Relaxed surfaces of SnNi2Co15 (Cmcm)

Miller indices refer to the conventional cell with roughly a = 3.5 Å, b = 69.1 Å, c = 3.5 Å. A slab's termination, or an adsorbate's site, needn't be the most stable one. Unless it was free, the lattice is the bulk crystal's, which may come from another functional.

A (010) slab (30 Co, 4 Ni and 2 Sn atoms, net moment 52.1 μB), relaxed in RPBE:
36
Lattice="3.5498 0 0 0 3.5548 0 0 0 46.6762" pbc="T T F"
Sn 0 2.666 7.133
Ni 0 0.889 9.141
Ni 1.775 2.666 9.142
Co 1.775 0.889 10.856
Co 0 2.666 10.928
Co 0 0.889 12.672
Co 1.775 2.666 12.672
Co 1.775 0.889 14.441
Co 0 2.666 14.451
Co 0 0.889 16.226
Co 1.775 2.666 16.226
Co 1.775 0.889 18.003
Co 0 2.666 18.005
Co 0 0.889 19.782
Co 1.775 2.666 19.782
Co 1.775 0.889 21.56
Co 0 2.666 21.56
Co 0 0.889 23.338
Co 1.775 2.666 23.338
Co 1.775 0.889 25.116
Co 0 2.666 25.116
Co 0 0.889 26.894
Co 1.775 2.666 26.894
Co 1.775 0.889 28.671
Co 0 2.666 28.674
Co 0 0.889 30.45
Co 1.775 2.666 30.45
Co 1.775 0.889 32.225
Co 0 2.666 32.236
Co 0 0.889 34.004
Co 1.775 2.666 34.004
Co 1.775 0.889 35.748
Co 0 2.666 35.82
Ni 0 0.889 37.534
Ni 1.775 2.666 37.535
Sn 1.775 0.889 39.543

A (010) slab with O added as an adsorbate (60 Co, 8 Ni, 1 O and 4 Sn atoms, net moment 105.6 μB), relaxed in RPBE with the first 66 atoms held:
73
Lattice="3.5498 3.5548 0 -3.5498 3.5548 0 0 0 46.6762" pbc="T T F"
Sn 0 2.666 5.883
Sn 0 6.221 5.883
Ni 0 0.889 7.891
Ni -1.775 2.666 7.892
Ni 1.775 2.666 7.892
Ni 0 4.444 7.891
Co -1.775 4.444 9.606
Co 1.775 4.444 9.606
Co 0 2.666 9.678
Co 0 6.221 9.678
Co 0 0.889 11.422
Co -1.775 2.666 11.422
Co 1.775 2.666 11.422
Co 0 4.444 11.422
Co 0 2.666 13.201
Co -1.775 4.444 13.191
Co 1.775 4.444 13.191
Co 0 6.221 13.201
Co 0 0.889 14.976
Co -1.775 2.666 14.976
Co 1.775 2.666 14.976
Co 0 4.444 14.976
Co 0 2.666 16.755
Co -1.775 4.444 16.753
Co 1.775 4.444 16.753
Co 0 6.221 16.755
Co 0 0.889 18.532
Co -1.775 2.666 18.532
Co 1.775 2.666 18.532
Co 0 4.444 18.532
Co 0 2.666 20.31
Co -1.775 4.444 20.31
Co 1.775 4.444 20.31
Co 0 6.221 20.31
Co 0 0.889 22.088
Co -1.775 2.666 22.088
Co 1.775 2.666 22.088
Co 0 4.444 22.088
Co 0 2.666 23.866
Co -1.775 4.444 23.866
Co 1.775 4.444 23.866
Co 0 6.221 23.866
Co 0 0.889 25.644
Co -1.775 2.666 25.644
Co 1.775 2.666 25.644
Co 0 4.444 25.644
Co 0 2.666 27.424
Co -1.775 4.444 27.421
Co 1.775 4.444 27.421
Co 0 6.221 27.424
Co 0 0.889 29.2
Co -1.775 2.666 29.2
Co 1.775 2.666 29.2
Co 0 4.444 29.2
Co 0 2.666 30.986
Co -1.775 4.444 30.975
Co 1.775 4.444 30.975
Co 0 6.221 30.986
Co 0 0.889 32.754
Co -1.775 2.666 32.754
Co 1.775 2.666 32.754
Co 0 4.444 32.754
Co -1.775 4.444 34.498
Co 1.775 4.444 34.498
Co 0 2.666 34.57
Co 0 6.221 34.57
Ni -1.775 2.666 36.206
Ni 0 0.889 36.312
Ni 1.775 2.666 36.312
Ni 0 4.444 36.312
Sn -1.775 4.333 38.316
Sn 1.775 4.554 38.316
O -1.775 2.666 39.508
